Relaxed point defects in WReCo2B2 (Pmn21)

Each is one defect in a periodic cell, named by the atoms that it adds and removes. Nearby atoms may have rearranged, and its site needn't be the most stable one. Unless it was free, the lattice is the bulk crystal's, which may come from another functional.

Cu in place of one W atom (B32Co32CuRe16W15), relaxed in r2SCAN:
96
Lattice="6.4287 -5.6794 -6.5228 -6.4287 -5.6794 -6.5228 25.7149 0 -13.0456" pbc="T T T"
Co 25.717 -9.124 -23.168
B 20.899 -8.67 -22.007
B 24.118 -8.629 -22.01
Re 19.287 -9.765 -20.681
Co 24.113 -7.899 -19.962
Co 17.675 -7.91 -19.932
Co 20.902 -7.911 -19.932
Co 19.289 -6.27 -19.195
Co 22.515 -6.255 -19.207
Co 28.92 -6.255 -19.207
Co 25.717 -6.227 -19.177
B 16.054 -8.361 -18.768
B 19.289 -8.364 -18.74
W 14.466 -10.088 -18.44
Re 14.467 -7.277 -17.415
Re 17.657 -7.262 -17.421
Re 20.92 -7.262 -17.42
B 16.07 -5.563 -17.136
B 19.289 -5.563 -17.135
B 22.507 -5.563 -17.135
B 25.718 -5.572 -17.146
Co 12.86 -9.13 -16.671
Co 25.717 -3.455 -16.668
Co 22.509 -3.444 -16.69
Co 28.926 -3.444 -16.69
Co 14.467 -5.099 -15.942
Co 17.679 -5.088 -15.943
Co 20.899 -5.087 -15.942
Co 24.111 -5.099 -15.943
B 8.031 -8.669 -15.485
B 11.247 -8.677 -15.474
B 20.888 -2.951 -15.487
B 24.107 -2.99 -15.484
W 9.648 -6.948 -15.175
W 12.86 -6.942 -15.184
W 16.071 -6.948 -15.175
Re 6.428 -9.759 -14.15
Re 16.082 -4.096 -14.163
Re 19.287 -4.092 -14.156
Re 22.498 -4.096 -14.163
B 8.044 -5.789 -13.878
B 11.245 -5.791 -13.877
B 14.475 -5.79 -13.878
B 17.676 -5.789 -13.878
Co 4.831 -7.891 -13.413
Co 8.032 -7.893 -13.413
Co 11.25 -7.915 -13.414
Co 20.893 -2.221 -13.439
Co 9.647 -6.268 -12.662
Co 12.86 -6.258 -12.713
Co 16.073 -6.268 -12.662
Co 6.432 -6.241 -12.689
B 3.216 -8.356 -12.201
B 6.431 -8.368 -12.222
B 16.095 -2.681 -12.246
B 19.289 -2.667 -12.236
W 1.609 -10.091 -11.92
W 11.259 -4.418 -11.917
W 14.461 -4.418 -11.917
W 17.683 -4.409 -11.917
Re 1.555 -7.258 -10.906
Re 4.852 -7.257 -10.896
Re 8.01 -7.257 -10.896
Re 17.682 -1.598 -10.892
B 3.219 -5.583 -10.617
B 9.643 -5.583 -10.617
B 12.861 -5.59 -10.601
B 6.432 -5.545 -10.598
Co 12.86 -3.445 -10.155
Co 9.657 -3.464 -10.149
Co 16.064 -3.463 -10.148
Co 1.604 -5.121 -9.414
Co 4.821 -5.09 -9.409
Co 8.041 -5.089 -9.408
Co 11.259 -5.122 -9.415
B 8.044 -2.998 -8.95
B 11.26 -2.989 -8.963
Cu 0.004 -6.971 -8.662
W -3.209 -6.946 -8.663
W 3.214 -6.945 -8.663
W 12.86 -1.259 -8.664
Re 3.179 -4.096 -7.628
Re 6.43 -4.096 -7.628
Re 9.687 -4.096 -7.629
B -1.572 -5.819 -7.373
B 1.578 -5.817 -7.372
B -4.81 -5.79 -7.344
B 4.815 -5.791 -7.344
Co 8.042 -2.236 -6.891
B 3.218 -2.677 -5.678
B 6.431 -2.691 -5.701
W -1.607 -4.412 -5.4
W 1.612 -4.411 -5.4
W 4.825 -4.413 -5.397
Re 4.88 -1.579 -4.383
W 0.003 -1.26 -2.122

Cu in place of one Re atom (B32Co32CuRe15W16, net moment 1.4 μB), relaxed in r2SCAN:
96
Lattice="6.4287 -5.6794 -6.5228 -6.4287 -5.6794 -6.5228 25.7149 0 -13.0456" pbc="T T T"
Co 25.715 -9.09 -23.226
B 20.891 -8.667 -22.012
B 24.114 -8.686 -22.003
Re 19.286 -9.772 -20.679
Co 24.154 -7.949 -19.958
Co 17.682 -7.903 -19.936
Co 20.89 -7.903 -19.936
Co 19.286 -6.264 -19.194
Co 22.514 -6.27 -19.209
Co 25.715 -6.254 -19.207
Co 28.916 -6.27 -19.209
B 16.067 -8.366 -18.754
B 19.286 -8.363 -18.743
W 14.463 -10.088 -18.448
Re 14.454 -7.271 -17.424
Re 17.668 -7.26 -17.417
Re 20.904 -7.26 -17.417
B 16.082 -5.558 -17.125
B 22.49 -5.558 -17.125
B 25.715 -5.564 -17.14
B 19.286 -5.536 -17.111
Co 12.857 -9.141 -16.656
Co 22.507 -3.458 -16.682
Co 28.923 -3.458 -16.682
Co 25.715 -3.445 -16.678
Co 14.459 -5.105 -15.95
Co 17.666 -5.081 -15.924
Co 20.907 -5.081 -15.924
Co 24.113 -5.105 -15.95
B 8.038 -8.664 -15.481
B 11.245 -8.673 -15.481
B 20.887 -3.007 -15.48
B 24.11 -2.987 -15.489
W 12.857 -6.953 -15.178
W 9.636 -6.939 -15.175
W 16.079 -6.939 -15.175
Re 6.429 -9.766 -14.16
Re 16.04 -4.099 -14.155
Cu 19.286 -4.115 -14.198
Re 22.532 -4.099 -14.155
B 8.048 -5.76 -13.876
B 11.258 -5.803 -13.871
B 14.457 -5.803 -13.871
B 17.667 -5.76 -13.876
Co 4.823 -7.898 -13.411
Co 8.034 -7.898 -13.411
Co 11.257 -7.917 -13.422
Co 20.847 -2.27 -13.435
Co 9.659 -6.272 -12.682
Co 12.857 -6.269 -12.671
Co 16.056 -6.272 -12.682
Co 6.429 -6.227 -12.71
B 3.213 -8.378 -12.231
B 6.429 -8.351 -12.225
B 16.076 -2.687 -12.231
B 19.286 -2.684 -12.146
W 1.602 -10.098 -11.917
W 11.252 -4.413 -11.917
W 14.463 -4.413 -11.917
W 17.681 -4.408 -11.925
Re 1.647 -7.265 -10.897
Re 4.812 -7.265 -10.899
Re 8.045 -7.265 -10.899
Re 17.689 -1.592 -10.901
B 3.221 -5.555 -10.62
B 6.429 -5.57 -10.62
B 9.636 -5.555 -10.62
B 12.857 -5.58 -10.623
Co 9.641 -3.448 -10.157
Co 12.857 -3.437 -10.151
Co 16.074 -3.448 -10.157
Co 1.602 -5.096 -9.422
Co 4.821 -5.101 -9.42
Co 8.036 -5.101 -9.42
Co 11.255 -5.096 -9.422
B 8.041 -2.993 -8.958
B 11.248 -2.985 -8.958
W -3.202 -6.956 -8.656
W 0 -6.95 -8.677
W 3.202 -6.956 -8.656
W 12.857 -1.263 -8.656
Re 3.205 -4.098 -7.638
Re 6.429 -4.103 -7.631
Re 9.652 -4.098 -7.638
B -4.816 -5.796 -7.352
B -1.598 -5.794 -7.36
B 1.598 -5.794 -7.36
B 4.816 -5.796 -7.352
Co 8.03 -2.237 -6.899
B 3.215 -2.698 -5.708
B 6.429 -2.691 -5.679
W -1.606 -4.414 -5.399
W 1.606 -4.414 -5.399
W 4.826 -4.419 -5.394
Re 4.782 -1.586 -4.375
W 0 -1.261 -2.134

Cu in place of one Co atom (B32Co31CuRe16W16), relaxed in r2SCAN:
96
Lattice="6.4287 -5.6794 -6.5228 -6.4287 -5.6794 -6.5228 25.7149 0 -13.0456" pbc="T T T"
Cu 25.715 -9.121 -23.196
B 20.9 -8.675 -22.009
B 24.088 -8.652 -21.957
Re 19.286 -9.775 -20.685
Co 17.671 -7.922 -19.943
Co 20.901 -7.922 -19.943
Co 24.106 -7.897 -19.925
Co 19.286 -6.279 -19.227
Co 22.496 -6.256 -19.206
Co 25.715 -6.253 -19.194
Co 28.934 -6.256 -19.206
B 19.286 -8.376 -18.758
B 16.072 -8.371 -18.742
W 14.465 -10.094 -18.437
Re 14.475 -7.26 -17.413
Re 17.675 -7.268 -17.424
Re 20.897 -7.268 -17.424
B 19.286 -5.617 -17.18
B 16.077 -5.557 -17.139
B 22.495 -5.557 -17.139
B 25.715 -5.562 -17.127
Co 12.857 -9.121 -16.678
Co 25.715 -3.451 -16.676
Co 22.483 -3.446 -16.678
Co 28.947 -3.446 -16.678
Co 14.474 -5.093 -15.939
Co 17.684 -5.114 -15.947
Co 20.888 -5.114 -15.947
Co 24.099 -5.093 -15.939
B 8.032 -8.673 -15.485
B 11.247 -8.669 -15.487
B 24.101 -2.995 -15.486
B 20.913 -2.972 -15.434
W 9.637 -6.942 -15.183
W 12.857 -6.941 -15.181
W 16.078 -6.942 -15.183
Re 6.429 -9.771 -14.159
Re 16.098 -4.095 -14.156
Re 22.474 -4.095 -14.156
Re 19.286 -4.075 -14.121
B 8.03 -5.8 -13.871
B 11.246 -5.79 -13.879
B 14.469 -5.79 -13.879
B 17.685 -5.8 -13.871
Co 4.826 -7.909 -13.416
Co 8.031 -7.909 -13.416
Co 11.235 -7.915 -13.42
Co 20.895 -2.218 -13.402
Co 6.429 -6.26 -12.679
Co 9.642 -6.259 -12.684
Co 12.857 -6.259 -12.692
Co 16.073 -6.259 -12.684
B 3.219 -8.369 -12.22
B 6.429 -8.369 -12.22
B 16.071 -2.692 -12.22
B 19.286 -2.673 -12.211
W 1.606 -10.105 -11.942
W 11.252 -4.418 -11.923
W 14.463 -4.418 -11.923
W 17.679 -4.415 -11.914
Re 1.613 -7.259 -10.912
Re 4.819 -7.268 -10.893
Re 8.038 -7.268 -10.893
Re 17.669 -1.581 -10.89
B 3.213 -5.571 -10.614
B 6.429 -5.566 -10.61
B 9.645 -5.571 -10.614
B 12.857 -5.571 -10.617
Co 9.646 -3.452 -10.154
Co 16.069 -3.452 -10.154
Co 12.857 -3.449 -10.158
Co 1.607 -5.105 -9.422
Co 4.825 -5.093 -9.42
Co 8.033 -5.093 -9.42
Co 11.251 -5.105 -9.422
B 8.04 -2.989 -8.964
B 11.254 -2.993 -8.962
W -3.222 -6.938 -8.656
W 3.222 -6.938 -8.656
W 12.857 -1.263 -8.661
W 0 -6.94 -8.643
Re 3.201 -4.091 -7.636
Re 6.429 -4.088 -7.635
Re 9.656 -4.091 -7.636
B -4.824 -5.799 -7.359
B 4.824 -5.799 -7.359
B -1.608 -5.794 -7.345
B 1.608 -5.794 -7.345
Co 8.051 -2.235 -6.898
B 3.21 -2.689 -5.698
B 6.429 -2.663 -5.747
W -1.61 -4.412 -5.391
W 1.61 -4.412 -5.391
W 4.822 -4.425 -5.42
Re 4.816 -1.58 -4.39
W 0 -1.27 -2.14

Cu in place of one B atom (B31Co32CuRe16W16), relaxed in r2SCAN:
96
Lattice="6.4287 -5.6794 -6.5228 -6.4287 -5.6794 -6.5228 25.7149 0 -13.0456" pbc="T T T"
Co 22.492 -9.152 -23.182
Co 25.715 -9.14 -23.074
B 20.888 -8.666 -22.005
B 24.095 -8.671 -21.99
Re 19.286 -9.756 -20.686
Co 17.686 -7.897 -19.942
Co 20.886 -7.897 -19.942
Co 24.119 -7.915 -19.945
Co 22.517 -6.287 -19.198
Co 25.715 -6.252 -19.224
Co 28.913 -6.287 -19.198
Co 19.286 -6.241 -19.21
B 19.286 -8.366 -18.751
B 16.07 -8.36 -18.742
W 14.466 -10.091 -18.44
Re 14.42 -7.267 -17.425
Re 17.715 -7.263 -17.422
Re 20.858 -7.263 -17.422
B 16.051 -5.594 -17.132
B 22.521 -5.594 -17.132
B 25.715 -5.554 -17.133
B 19.286 -5.533 -17.128
Co 12.857 -9.153 -16.68
Co 22.509 -3.472 -16.659
Co 25.715 -3.428 -16.69
Co 14.454 -5.102 -15.941
Co 17.664 -5.106 -15.927
Co 20.908 -5.106 -15.927
Co 24.118 -5.102 -15.941
B 8.035 -8.668 -15.485
B 11.244 -8.668 -15.507
B 20.906 -2.991 -15.467
B 24.113 -2.987 -15.483
W 12.857 -6.959 -15.163
W 9.63 -6.941 -15.196
W 16.085 -6.941 -15.196
Re 6.429 -9.76 -14.158
Re 16.06 -4.083 -14.154
Re 22.512 -4.083 -14.154
Re 19.286 -4.119 -14.135
B 8.03 -5.79 -13.872
B 11.242 -5.779 -13.887
B 14.473 -5.779 -13.887
B 17.685 -5.79 -13.872
Co 11.149 -7.877 -13.512
Co 4.817 -7.912 -13.414
Co 8.04 -7.912 -13.414
Co 20.882 -2.235 -13.422
Co 6.429 -6.282 -12.652
Co 9.629 -6.231 -12.695
Co 12.857 -6.192 -12.695
Co 16.086 -6.231 -12.695
B 3.22 -8.384 -12.214
B 6.429 -8.361 -12.209
B 16.073 -2.681 -12.22
B 19.286 -2.702 -12.229
W 1.675 -10.15 -11.905
W 11.251 -4.401 -11.918
W 14.464 -4.401 -11.918
W 17.678 -4.411 -11.917
Re 4.769 -7.268 -10.897
Re 8.088 -7.268 -10.897
Re 1.724 -7.242 -10.879
Re 17.723 -1.587 -10.903
B 6.429 -5.591 -10.619
B 12.857 -5.618 -10.629
B 3.215 -5.527 -10.608
B 9.642 -5.527 -10.608
Co 12.857 -3.457 -10.151
Co 9.645 -3.432 -10.16
Co 16.07 -3.432 -10.16
Co 1.596 -5.089 -9.417
Co 4.815 -5.097 -9.427
Co 8.042 -5.097 -9.427
Co 11.261 -5.089 -9.417
B 8.042 -2.988 -8.984
B 11.251 -2.989 -8.963
W 0 -6.942 -8.674
W -3.215 -6.943 -8.646
W 3.215 -6.943 -8.646
W 12.857 -1.267 -8.65
Re 6.429 -4.118 -7.696
Re 3.201 -4.111 -7.639
Re 9.656 -4.111 -7.639
B -4.822 -5.791 -7.357
B -1.601 -5.797 -7.357
B 1.601 -5.797 -7.357
B 4.822 -5.791 -7.357
Co 8.137 -2.198 -6.989
B 3.208 -2.705 -5.691
Cu 6.429 -2.743 -5.651
W 4.753 -4.471 -5.382
W -1.603 -4.419 -5.398
W 1.603 -4.419 -5.398
Re 4.704 -1.562 -4.356
W 0 -1.262 -2.144
